Relaxed structures from a DFT study of interstitial H in amorphous In-Ga-Zn oxide (In:Ga:Zn = 2:3:1)

They can include metastable forms and reference structures, such as a clean host or a free molecule. Learned potentials proposed many of the starting structures, and made any amorphous part.

A periodic cell (Ga36HIn24O102Zn12, charge -1), relaxed in r2SCAN:
175
Lattice="12.9451 0 0 0 12.9451 0 0 0 12.9451" pbc="T T T"
Ga 3.467 9.176 0.053
In 12.908 3.466 0.203
In 2.839 5.689 0.246
O 0.263 1.283 0.33
O 10.306 9.171 0.333
O 11.856 5.277 0.449
O 5.712 0.06 0.554
In 7.799 0.197 0.648
O 7.153 3.418 0.573
O 0.767 11.563 0.559
Ga 12.709 6.875 0.684
O 9.399 1.696 0.9
O 6.428 6.465 0.871
O 1.755 4.005 1.004
Zn 5.449 3.509 1.368
O 0.079 9.237 1.439
In 1.883 0.636 1.513
O 1.454 6.888 1.523
O 6.897 9.283 1.467
In 11.257 1.071 1.742
O 4.043 2.221 1.748
O 4.134 4.946 1.711
In 8.065 7.541 1.756
O 3.157 9.387 1.919
Ga 8.18 2.734 1.952
O 8.824 5.426 1.97
Ga 10.963 8.915 2.034
O 8.508 11.732 2.017
O 11.883 3.025 2.06
O 11.637 7.176 2.199
Ga 12.936 11.118 2.25
Ga 2.872 3.551 2.417
In 10.86 5.069 2.41
In 5.218 0.602 2.526
O 7.199 1.277 2.485
Ga 1.522 8.627 2.549
O 11.175 10.702 2.522
Zn 5.472 6.003 2.748
Ga 7.191 10.608 2.693
O 3.187 12.52 2.802
O 12.893 12.929 2.788
O 9.418 8.511 3.016
Ga 3.807 10.738 3.053
O 5.546 11.384 3.098
O 1.839 2.053 3.2
O 9.199 3.345 3.341
O 6.226 4.059 3.253
Zn 0.86 5.909 3.288
O 1.118 10.312 3.463
O 10.533 0.696 3.724
Zn 0.128 3.023 3.662
O 7.149 6.732 3.704
In 9.776 11.672 3.738
O 2.252 4.654 3.829
Ga 8.172 5.095 3.839
O 12.337 4.826 3.944
O 1.194 7.647 4.089
O 8.17 10.507 4.295
O 4.88 1.592 4.446
O 4.503 6.647 4.37
O 9.914 5.976 4.479
Ga 12.41 0.109 4.655
In 2.812 0.854 4.728
Ga 9.749 7.802 4.673
Ga 5.583 3.337 4.79
O 3.386 10.165 4.802
In 9.324 1.971 4.908
Ga 3.258 5.542 5.079
O 12.678 1.848 5.186
H 7.831 4.423 5.185
O 11.31 8.722 5.199
Ga 1.632 10.723 5.173
O 11.336 11.679 5.267
O 1.199 12.493 5.341
O 8.038 0.424 5.455
Ga 0.114 8.059 5.499
In 6.092 7.119 5.639
O 5.97 9.199 5.553
O 4.296 4.185 5.822
In 11.285 5.035 5.873
Ga 7.624 9.95 5.934
O 4.049 12.458 5.912
O 8.456 8.109 6.01
Ga 4.76 10.583 6.05
In 5.961 0.635 6.1
O 10.117 3.332 6.215
O 6.575 2.723 6.258
O 0.833 9.586 6.427
O 2.39 6.263 6.538
O 12.597 6.62 6.479
O 6.461 11.48 6.507
O 2.462 1.968 6.659
Ga 0.599 2.329 6.741
In 11.323 10.229 6.716
O 0.132 4.084 6.824
O 7.219 5.636 6.934
O 9.069 10.704 7.068
Ga 8.553 12.578 7.077
O 10.08 0.653 7.293
Zn 3.516 3.508 7.528
Ga 0.928 5.594 7.532
Ga 8.509 6.821 7.462
Zn 3.125 0.259 7.625
Ga 6.746 3.986 7.61
O 10.164 6.079 7.563
O 5.263 7.316 7.658
O 4.38 10.191 7.883
Zn 3.556 6.654 8.02
O 5 0.686 8.05
In 9.935 2.6 8.13
O 0.012 1.422 8.204
O 11.01 8.78 8.314
In 2.316 9.769 8.393
Zn 5.716 11.7 8.412
O 2.107 11.812 8.39
O 7.516 0.131 8.498
O 11.873 11.337 8.514
O 5.139 4.132 8.572
O 2.338 4.712 8.674
Ga 11.348 6.904 8.71
O 8.013 3.207 8.77
O 7.917 7.917 8.785
Zn 0.454 12.56 8.769
O 0.163 6.446 9.032
Zn 10.565 12.719 8.984
O 11.232 3.94 9.138
In 5.85 8.597 9.147
In 8.934 9.674 9.071
O 2.986 7.974 9.311
O 6.904 10.43 9.369
O 0.61 9.311 9.551
O 3.186 1.7 9.741
Ga 4.966 1.32 9.775
Ga 11.856 9.898 9.77
O 10.507 1.405 9.951
In 12.407 2.359 9.982
O 9.527 11.509 10.075
Ga 5.229 4.352 10.421
In 7.568 12.288 10.417
Ga 2.131 4.474 10.484
O 10.672 6.409 10.483
In 1.265 7.598 10.538
Ga 7.777 2.693 10.561
O 5.361 12.655 10.629
O 0.503 0.376 10.689
O 5.929 2.627 10.68
Ga 10.553 4.586 10.741
O 10.27 9.185 10.691
Ga 2.097 1.314 11.128
O 1.178 2.996 11.109
O 6.323 5.577 11.212
O 8.862 4.021 11.286
O 6.13 8.514 11.258
O 3.718 4.494 11.402
O 8.139 1.117 11.468
O 12.205 10.819 11.486
O 1.434 5.816 11.574
O 11.388 3.166 11.741
Zn 10.068 1.594 11.912
Ga 10.414 7.749 11.881
O 1.931 9.142 12.022
O 12.431 7.925 12.098
Ga 5.691 7.025 12.202
In 10 10.89 12.168
O 7.885 11.333 12.29
Ga 4.533 12.374 12.287
Ga 12.732 12.599 12.261
O 2.928 0.381 12.487
Ga 0.31 9.727 12.598
Zn 6.526 9.919 12.588
O 4.59 10.556 12.598
O 8.94 7.01 12.702
O 3.965 7.416 12.711
In 7.93 5.199 12.78
O 10.928 12.795 12.777

A periodic cell (Ga36HIn24O102Zn12, charge -1), relaxed in HSE06:
175
Lattice="12.9451 0 0 0 12.9451 0 0 0 12.9451" pbc="T T T"
Ga 3.462 9.168 0.049
In 12.9 3.453 0.219
In 2.829 5.685 0.237
O 0.259 1.279 0.347
O 10.303 9.183 0.314
O 11.889 5.274 0.47
O 5.706 0.027 0.556
O 7.167 3.438 0.585
O 0.758 11.567 0.559
In 7.786 0.185 0.654
Ga 12.716 6.885 0.679
O 9.388 1.674 0.902
O 6.448 6.446 0.884
O 1.744 4.016 1.007
Zn 5.459 3.518 1.381
O 0.077 9.239 1.419
In 1.859 0.615 1.522
O 1.456 6.896 1.511
O 6.911 9.274 1.49
O 4.13 4.956 1.696
In 11.237 1.068 1.751
O 4.055 2.232 1.754
In 8.063 7.524 1.765
Ga 8.18 2.719 1.949
O 3.154 9.39 1.91
O 8.848 5.41 1.98
Ga 10.94 8.91 2.016
O 8.491 11.738 2.031
O 11.858 3.013 2.056
O 11.633 7.19 2.178
Ga 12.922 11.11 2.234
O 7.168 1.277 2.449
Ga 2.873 3.552 2.402
In 10.876 5.098 2.397
In 5.203 0.6 2.515
Ga 1.515 8.632 2.531
O 11.171 10.68 2.531
Ga 7.182 10.61 2.706
Zn 5.47 5.986 2.774
O 3.182 12.525 2.79
O 12.861 12.919 2.78
O 9.412 8.492 3.011
Ga 3.793 10.742 3.046
O 5.531 11.38 3.083
O 1.839 2.049 3.187
O 6.212 4.065 3.269
Zn 0.886 5.909 3.29
O 9.154 3.319 3.364
O 1.125 10.322 3.429
O 10.507 0.688 3.723
Zn 0.111 3.01 3.652
O 7.168 6.726 3.696
In 9.781 11.663 3.729
O 2.283 4.664 3.821
Ga 8.185 5.079 3.841
O 12.341 4.829 3.913
O 1.175 7.665 4.073
O 8.182 10.508 4.294
O 4.886 1.581 4.438
O 4.542 6.625 4.429
O 9.919 5.974 4.487
Ga 12.411 0.101 4.649
In 2.808 0.864 4.722
Ga 9.724 7.795 4.674
Ga 5.584 3.32 4.796
O 3.367 10.179 4.791
In 9.324 1.963 4.922
Ga 3.288 5.508 5.094
Ga 1.608 10.716 5.148
O 12.677 1.835 5.18
H 7.81 4.447 5.204
O 11.269 8.709 5.217
O 11.327 11.685 5.265
O 1.202 12.488 5.313
O 8.021 0.446 5.48
Ga 0.078 8.059 5.474
O 5.963 9.226 5.514
In 6.16 7.156 5.621
O 4.28 4.134 5.826
In 11.302 5.032 5.855
Ga 7.608 9.978 5.926
O 4.047 12.475 5.889
O 8.414 8.093 6.011
Ga 4.742 10.598 6.032
In 5.945 0.641 6.107
O 10.135 3.325 6.21
O 6.566 2.721 6.267
O 12.636 6.598 6.442
O 0.743 9.614 6.375
O 6.452 11.489 6.495
O 2.439 1.949 6.643
O 2.43 6.219 6.57
Ga 0.588 2.33 6.738
In 11.376 10.236 6.706
O 0.126 4.084 6.781
O 7.212 5.645 6.965
O 9.059 10.705 7.063
Ga 8.532 12.577 7.084
O 10.045 0.66 7.317
Zn 3.493 3.524 7.548
Ga 0.934 5.567 7.542
O 10.195 6.093 7.541
Ga 8.53 6.801 7.461
Zn 3.129 0.255 7.6
Ga 6.74 3.982 7.614
O 5.357 7.424 7.669
O 4.33 10.258 7.841
Zn 3.589 6.921 7.878
O 4.994 0.681 8.053
In 9.949 2.61 8.125
O 12.935 1.453 8.213
O 11.033 8.798 8.307
Zn 5.726 11.664 8.406
O 2.092 11.866 8.439
O 7.492 0.081 8.515
In 2.357 9.858 8.507
O 11.866 11.349 8.517
O 5.14 4.147 8.577
O 2.21 4.566 8.676
Ga 11.347 6.917 8.713
O 8.022 3.192 8.758
O 8.037 7.884 8.834
Zn 0.428 12.597 8.785
O 0.164 6.475 9.008
In 8.984 9.692 9.04
Zn 10.55 12.731 8.994
O 11.231 3.936 9.145
In 6.022 8.511 9.242
O 2.972 8.016 9.305
O 6.937 10.391 9.365
O 0.621 9.331 9.565
Ga 4.966 1.298 9.779
O 3.201 1.702 9.792
Ga 11.867 9.914 9.767
O 10.519 1.42 9.957
In 12.409 2.374 9.998
O 9.524 11.509 10.081
Ga 5.223 4.339 10.423
In 7.566 12.272 10.43
Ga 7.781 2.685 10.547
Ga 2.121 4.448 10.486
O 10.676 6.408 10.478
In 1.26 7.595 10.515
O 5.367 12.638 10.637
O 0.495 0.388 10.708
O 5.937 2.62 10.657
Ga 10.545 4.585 10.736
O 10.288 9.192 10.679
O 1.166 2.984 11.144
Ga 2.094 1.309 11.153
O 6.309 5.569 11.224
O 8.851 4.026 11.271
O 6.179 8.48 11.315
O 3.711 4.492 11.392
O 8.138 1.113 11.458
O 1.456 5.829 11.549
O 12.208 10.824 11.488
O 11.383 3.182 11.749
Zn 10.064 1.593 11.913
Ga 10.412 7.755 11.869
O 1.932 9.137 12.012
O 12.428 7.92 12.091
Ga 5.686 6.997 12.239
In 10.007 10.894 12.153
O 7.898 11.333 12.294
Ga 4.526 12.359 12.288
Ga 12.726 12.604 12.271
O 2.921 0.363 12.504
Ga 0.31 9.72 12.582
Zn 6.533 9.922 12.625
O 4.588 10.536 12.573
O 8.969 6.99 12.722
O 3.967 7.409 12.721
In 7.942 5.197 12.778
O 10.927 12.788 12.785

A periodic cell (Ga36HIn24O102Zn12, charge +1), relaxed in r2SCAN:
175
Lattice="12.9451 0 0 0 12.9451 0 0 0 12.9451" pbc="T T T"
Ga 3.493 9.213 0.028
In 0.012 3.437 0.201
In 2.848 5.696 0.264
O 10.292 9.203 0.298
O 0.312 1.28 0.401
O 11.928 5.27 0.354
O 5.719 0.14 0.488
O 7.042 3.405 0.502
In 7.812 0.289 0.605
Ga 12.767 6.872 0.631
O 0.741 11.586 0.578
O 9.352 1.849 0.889
Zn 5.241 3.363 0.89
O 6.484 6.431 0.921
O 1.765 4.023 1.053
O 0.064 9.234 1.411
O 6.851 9.324 1.436
In 2.055 0.769 1.455
O 1.487 6.901 1.513
In 11.17 1.114 1.728
O 3.962 2.156 1.689
O 4.204 4.84 1.664
In 8.057 7.638 1.671
O 8.887 5.02 1.835
O 3.163 9.433 1.883
Ga 8.133 2.931 1.979
Ga 11.004 8.884 1.972
O 8.461 11.778 1.996
O 11.844 3.034 2.061
O 11.648 7.136 2.127
Ga 12.905 11.188 2.241
In 10.945 5.069 2.308
In 5.275 0.607 2.523
O 7.239 1.346 2.463
Ga 2.879 3.565 2.462
Ga 1.52 8.671 2.502
O 11.184 10.642 2.542
Zn 5.527 5.91 2.716
Ga 7.151 10.648 2.659
O 3.187 12.579 2.829
O 12.597 0.01 2.886
O 9.448 8.465 2.939
Ga 3.765 10.783 3.03
H 8.94 0.819 3.096
O 5.516 11.422 3.068
O 1.828 2.069 3.238
Zn 0.924 5.935 3.328
O 6.45 4.209 3.442
O 1.159 10.403 3.388
O 9.844 0.755 3.501
O 7.293 6.745 3.632
Zn 0.091 2.995 3.666
O 8.945 3.346 3.652
Ga 8.216 5.11 3.718
In 9.779 11.564 3.715
O 2.328 4.691 3.855
O 12.363 4.842 3.905
O 1.165 7.72 4.049
O 8.154 10.435 4.237
O 4.93 1.602 4.436
O 4.607 6.546 4.362
O 9.832 5.92 4.467
Ga 9.671 7.774 4.615
Ga 12.518 0.06 4.764
In 2.849 0.867 4.76
Ga 5.658 3.31 4.796
O 3.365 10.216 4.786
Ga 3.369 5.471 5.143
Ga 1.6 10.682 5.146
O 12.551 1.83 5.186
In 8.999 2.037 5.244
O 11.21 8.698 5.17
O 11.223 11.812 5.284
Ga 0.034 8.063 5.442
O 5.918 9.184 5.428
O 1.243 12.467 5.375
O 7.89 0.312 5.481
In 6.179 7.136 5.574
In 11.326 5.032 5.841
O 4.386 4.091 5.865
Ga 7.573 9.925 5.88
O 8.398 8.091 5.979
Ga 4.736 10.571 6.022
O 4.071 12.503 6.039
O 6.889 2.789 6.123
In 5.921 0.656 6.208
O 10.111 3.385 6.293
O 0.624 9.646 6.317
O 12.68 6.592 6.416
O 6.434 11.381 6.506
O 2.368 1.949 6.592
O 7.385 5.544 6.628
O 2.502 6.229 6.579
Ga 0.543 2.33 6.722
In 11.357 10.239 6.668
O 0.13 4.089 6.791
O 9.042 10.675 7.04
Ga 8.424 12.493 7.103
O 9.826 0.727 7.337
Ga 8.572 6.756 7.376
Ga 1.003 5.553 7.528
O 10.246 6.082 7.511
Zn 3.647 3.35 7.588
Ga 6.792 4.022 7.554
Zn 3.126 0.395 7.707
O 5.456 7.313 7.666
O 4.865 1.538 7.829
O 4.361 10.187 7.84
Zn 3.674 6.813 7.952
O 12.884 1.408 8.18
In 9.983 2.694 8.212
O 11.065 8.791 8.296
O 7.167 0.015 8.42
Zn 5.775 11.398 8.438
O 5.243 4.366 8.537
O 11.881 11.369 8.475
O 2.183 11.895 8.519
In 2.454 9.87 8.643
O 2.317 4.532 8.664
Ga 11.391 6.898 8.704
O 8.008 3.226 8.759
O 8.111 7.762 8.819
Zn 0.471 12.573 8.77
Zn 10.587 12.769 8.92
O 0.218 6.457 8.996
In 9.022 9.628 9.011
O 11.316 4 9.197
In 6.113 8.339 9.298
O 3.059 7.969 9.361
O 7.003 10.271 9.432
O 0.654 9.334 9.551
Ga 5.003 1.372 9.663
O 3.177 1.588 9.705
Ga 11.899 9.933 9.742
O 10.531 1.435 9.931
In 12.452 2.371 9.99
O 9.507 11.551 9.983
Ga 5.263 4.421 10.378
In 7.572 12.298 10.379
Ga 2.179 4.445 10.48
O 10.707 6.44 10.488
In 1.281 7.585 10.521
O 5.352 12.663 10.48
O 5.914 2.669 10.65
Ga 7.765 2.743 10.553
O 0.476 0.396 10.704
O 10.303 9.226 10.672
Ga 10.633 4.621 10.811
Ga 2.102 1.274 11.101
O 1.226 2.974 11.149
O 6.345 5.627 11.222
O 8.908 4.026 11.272
O 8.14 1.142 11.408
O 3.774 4.457 11.423
O 6.247 8.463 11.364
O 12.212 10.86 11.474
O 1.492 5.808 11.56
O 11.422 3.144 11.761
Zn 10.057 1.654 11.888
Ga 10.438 7.782 11.869
O 1.957 9.179 11.996
O 12.463 7.949 12.069
In 10.011 10.927 12.109
Ga 4.578 12.398 12.197
Ga 5.697 7.01 12.293
O 7.905 11.395 12.262
Ga 12.726 12.639 12.293
O 2.962 0.36 12.444
O 4.624 10.578 12.504
Ga 0.329 9.759 12.581
Zn 6.56 9.981 12.56
In 7.949 5.176 12.748
O 9.02 6.97 12.769
O 3.985 7.43 12.766
O 10.907 12.853 12.784

A periodic cell (Ga36HIn24O102Zn12, charge +1), relaxed in HSE06:
175
Lattice="12.9451 0 0 0 12.9451 0 0 0 12.9451" pbc="T T T"
Ga 3.483 9.21 0.015
In 0.016 3.414 0.205
In 2.834 5.698 0.251
O 10.294 9.215 0.284
O 0.364 1.272 0.407
O 11.973 5.255 0.372
O 5.718 0.118 0.506
O 7.05 3.426 0.52
In 7.803 0.277 0.608
Ga 12.77 6.88 0.63
O 0.709 11.551 0.561
O 9.34 1.823 0.89
Zn 5.25 3.397 0.915
O 6.498 6.429 0.932
O 1.778 4.009 1.036
In 2.12 0.84 1.444
O 0.055 9.21 1.397
O 6.861 9.332 1.447
O 1.487 6.898 1.502
In 11.14 1.102 1.743
O 3.975 2.176 1.709
O 4.194 4.867 1.661
In 8.05 7.648 1.674
O 8.914 4.991 1.834
O 3.16 9.439 1.868
Ga 8.139 2.914 1.974
O 11.837 3.007 2.047
Ga 10.997 8.874 1.956
O 8.456 11.782 2.002
O 11.631 7.127 2.107
Ga 12.896 11.192 2.23
In 10.962 5.062 2.28
In 5.279 0.609 2.532
O 7.229 1.341 2.451
Ga 2.879 3.597 2.465
Ga 1.516 8.675 2.479
O 11.193 10.614 2.556
Zn 5.526 5.916 2.74
Ga 7.145 10.66 2.666
O 3.191 12.599 2.81
O 9.448 8.451 2.932
O 12.544 12.942 2.887
Ga 3.749 10.797 3.01
H 8.911 0.794 3.109
O 5.505 11.425 3.058
O 1.842 2.089 3.241
Zn 0.917 5.944 3.342
O 1.175 10.419 3.349
O 9.812 0.739 3.512
O 6.437 4.218 3.459
O 7.308 6.741 3.63
Zn 0.076 2.977 3.659
O 8.913 3.332 3.655
Ga 8.222 5.105 3.699
In 9.79 11.55 3.701
O 2.345 4.727 3.853
O 12.35 4.829 3.88
O 1.139 7.741 4.026
O 8.156 10.447 4.235
O 4.933 1.604 4.437
O 4.633 6.543 4.407
O 9.82 5.91 4.483
Ga 9.656 7.761 4.608
Ga 12.507 0.052 4.763
In 2.842 0.872 4.753
Ga 5.653 3.312 4.808
O 3.357 10.229 4.765
Ga 1.589 10.677 5.114
O 12.562 1.817 5.187
In 8.973 2.05 5.249
Ga 3.38 5.473 5.164
O 11.18 8.684 5.187
O 11.212 11.804 5.281
O 1.239 12.46 5.342
Ga 0.007 8.065 5.422
O 5.915 9.186 5.438
O 7.866 0.343 5.511
In 6.205 7.149 5.589
In 11.331 5.022 5.83
O 4.364 4.071 5.866
Ga 7.565 9.938 5.871
O 8.384 8.086 5.976
Ga 4.719 10.579 6.004
O 4.059 12.514 6.012
O 6.88 2.805 6.134
In 5.9 0.656 6.205
O 10.12 3.367 6.29
O 0.582 9.66 6.263
O 12.706 6.568 6.362
O 6.418 11.389 6.484
O 2.359 1.932 6.585
O 2.522 6.237 6.602
Ga 0.543 2.33 6.724
O 7.378 5.558 6.663
In 11.362 10.238 6.66
O 0.131 4.087 6.775
O 9.022 10.676 7.04
Ga 8.411 12.496 7.107
O 9.811 0.719 7.355
Ga 8.597 6.753 7.365
Ga 1.005 5.55 7.519
O 10.271 6.09 7.495
Zn 3.639 3.349 7.604
Ga 6.801 4.021 7.569
Zn 3.129 0.384 7.69
O 5.489 7.358 7.701
O 4.866 1.5 7.843
O 4.315 10.231 7.808
Zn 3.677 6.95 7.919
O 12.887 1.424 8.19
In 9.99 2.68 8.206
O 11.068 8.801 8.293
Zn 5.803 11.337 8.417
O 7.165 12.915 8.437
O 5.256 4.347 8.549
O 11.877 11.371 8.468
O 2.185 11.928 8.576
O 2.275 4.493 8.659
Ga 11.381 6.904 8.714
In 2.479 9.925 8.728
O 8.027 3.219 8.761
O 8.184 7.745 8.829
Zn 0.458 12.585 8.785
Zn 10.576 12.765 8.928
O 0.211 6.48 8.968
In 9.04 9.637 9
O 11.304 3.984 9.199
O 3.04 8.014 9.372
In 6.215 8.268 9.354
O 7.019 10.23 9.434
O 0.654 9.347 9.549
Ga 5.007 1.361 9.676
O 3.196 1.62 9.737
Ga 11.899 9.939 9.736
O 10.544 1.436 9.932
In 12.451 2.377 9.994
O 9.501 11.544 9.989
Ga 5.267 4.409 10.386
In 7.57 12.291 10.387
Ga 2.179 4.439 10.471
O 10.707 6.43 10.49
In 1.268 7.591 10.502
O 5.365 12.666 10.505
O 5.93 2.665 10.643
Ga 7.776 2.737 10.552
O 0.477 0.406 10.718
O 10.304 9.223 10.662
Ga 10.623 4.61 10.802
Ga 2.102 1.281 11.105
O 1.216 2.977 11.147
O 6.337 5.624 11.235
O 8.9 4.033 11.276
O 8.147 1.136 11.403
O 3.771 4.46 11.412
O 6.273 8.438 11.396
O 1.514 5.825 11.531
O 12.2 10.863 11.462
O 11.422 3.148 11.764
Zn 10.065 1.642 11.888
Ga 10.435 7.785 11.864
O 1.945 9.177 11.99
O 12.453 7.941 12.063
In 10.021 10.929 12.093
Ga 4.582 12.392 12.204
Ga 5.691 6.995 12.317
O 7.918 11.396 12.261
Ga 12.738 12.647 12.305
O 2.975 0.366 12.443
O 4.619 10.569 12.485
Ga 0.317 9.759 12.573
Zn 6.56 9.984 12.572
In 7.959 5.18 12.757
O 9.032 6.966 12.788
O 3.985 7.427 12.772
O 10.923 12.856 12.795

A periodic cell (Ga36HIn24O102Zn12, charge +1), relaxed in r2SCAN:
175
Lattice="12.9451 0 0 0 12.9451 0 0 0 12.9451" pbc="T T T"
Ga 3.485 9.196 0.02
In 0.012 3.437 0.172
O 0.289 1.277 0.321
O 11.911 5.267 0.315
In 2.869 5.694 0.257
O 10.243 9.19 0.311
O 5.675 0.069 0.469
O 7.032 3.403 0.465
O 0.745 11.533 0.495
In 7.766 0.285 0.622
Ga 12.775 6.861 0.594
O 9.372 1.782 0.934
Zn 5.237 3.311 0.88
O 6.507 6.463 0.904
O 1.74 4.056 1.049
O 0.059 9.22 1.402
O 6.833 9.38 1.417
In 1.93 0.702 1.502
O 1.485 6.9 1.489
O 3.904 2.151 1.641
In 11.252 1.073 1.684
O 4.222 4.824 1.657
In 8.028 7.713 1.686
Ga 8.151 2.863 1.933
O 3.165 9.42 1.879
O 11.856 3.034 2.047
O 8.895 4.716 1.978
Ga 11.009 8.899 1.972
O 8.44 11.821 2.013
O 11.66 7.127 2.107
Ga 12.941 11.125 2.191
In 10.965 5.082 2.272
O 7.081 1.416 2.361
Ga 2.863 3.558 2.441
In 5.184 0.605 2.481
Ga 1.528 8.638 2.5
O 11.184 10.687 2.5
Zn 5.512 5.923 2.707
Ga 7.132 10.689 2.666
O 12.914 12.935 2.73
O 3.166 12.56 2.821
O 9.477 8.438 2.947
Ga 3.751 10.767 3.044
O 5.494 11.429 3.093
O 1.815 2.092 3.251
Zn 0.89 5.916 3.278
O 1.159 10.345 3.391
O 6.421 4.255 3.541
O 10.539 0.656 3.635
O 7.282 6.762 3.595
Zn 0.091 3.007 3.667
In 9.755 11.646 3.683
O 2.313 4.718 3.815
Ga 8.157 5.103 3.781
O 8.685 3.082 3.919
O 12.331 4.838 3.914
O 1.181 7.673 4.043
O 8.172 10.436 4.213
H 7.867 2.771 4.343
O 4.581 6.578 4.342
O 4.869 1.635 4.406
O 9.792 5.859 4.462
Ga 12.449 0.052 4.58
Ga 9.687 7.741 4.618
In 2.828 0.852 4.754
Ga 5.507 3.361 4.834
O 3.361 10.229 4.809
Ga 3.287 5.558 5.122
Ga 1.582 10.706 5.142
O 12.476 1.816 5.187
O 11.238 8.642 5.168
In 9.778 1.666 5.266
O 11.282 11.717 5.261
O 1.193 12.488 5.313
O 8.062 0.387 5.441
Ga 0.073 8.04 5.445
O 5.943 9.221 5.471
In 6.126 7.159 5.588
O 4.245 4.154 5.881
In 11.326 5.032 5.871
Ga 7.613 9.942 5.868
O 8.404 8.084 5.953
Ga 4.762 10.623 6.016
O 4.121 12.517 6.001
In 5.999 0.72 6.14
O 6.713 2.809 6.144
O 10.151 3.374 6.313
O 0.676 9.614 6.332
O 12.651 6.588 6.432
O 6.487 11.465 6.471
O 2.349 1.922 6.599
O 7.361 5.544 6.604
O 2.449 6.311 6.57
Ga 0.523 2.299 6.709
In 11.367 10.201 6.663
O 0.159 4.074 6.802
O 9.051 10.672 7.041
Ga 8.44 12.502 7.071
O 9.916 0.714 7.308
Ga 8.531 6.768 7.371
Ga 6.751 4.03 7.547
Ga 0.987 5.579 7.517
O 10.204 6.078 7.524
Zn 3.619 3.31 7.582
O 5.384 7.267 7.644
Zn 3.159 0.347 7.669
O 4.852 1.484 7.828
O 4.428 10.194 7.853
Zn 3.68 6.544 8.057
O 12.868 1.387 8.172
In 9.912 2.716 8.239
O 11.05 8.77 8.306
O 7.242 0.069 8.417
Zn 5.794 11.499 8.411
O 2.179 11.836 8.403
O 5.201 4.382 8.543
In 2.45 9.799 8.52
O 11.887 11.343 8.469
O 2.396 4.665 8.672
Ga 11.356 6.878 8.726
Zn 0.492 12.549 8.723
O 7.96 3.252 8.779
O 8.012 7.809 8.764
Zn 10.618 12.749 8.926
O 0.186 6.436 9.01
In 8.987 9.626 9.022
O 11.284 3.997 9.207
In 5.986 8.446 9.202
O 3.075 7.934 9.319
O 6.98 10.324 9.413
O 0.667 9.326 9.529
Ga 4.97 1.381 9.664
O 3.15 1.622 9.712
Ga 11.893 9.899 9.726
O 10.484 1.426 9.914
In 12.417 2.351 9.97
O 9.509 11.545 9.979
Ga 5.249 4.424 10.388
In 7.578 12.316 10.379
Ga 2.165 4.465 10.482
O 10.659 6.427 10.504
In 1.302 7.583 10.492
O 5.338 12.669 10.456
Ga 7.735 2.754 10.585
O 0.474 0.382 10.658
O 5.886 2.671 10.654
O 10.262 9.195 10.678
Ga 10.619 4.608 10.835
Ga 2.078 1.286 11.112
O 1.195 2.993 11.112
O 6.35 5.607 11.234
O 8.896 4.022 11.294
O 6.244 8.475 11.299
O 8.121 1.153 11.434
O 3.756 4.467 11.428
O 12.189 10.824 11.439
O 1.482 5.824 11.569
O 11.401 3.112 11.76
Zn 10.042 1.623 11.895
Ga 10.423 7.764 11.894
O 1.944 9.116 12.001
O 12.433 7.947 12.058
In 9.995 10.91 12.097
Ga 4.525 12.382 12.166
Ga 12.723 12.602 12.231
Ga 5.716 7.029 12.251
O 7.898 11.397 12.258
O 2.915 0.344 12.446
O 4.589 10.556 12.442
Zn 6.527 9.998 12.514
Ga 0.325 9.738 12.553
O 10.913 12.829 12.745
In 7.931 5.165 12.776
O 4.01 7.423 12.766
O 9.113 6.868 12.916
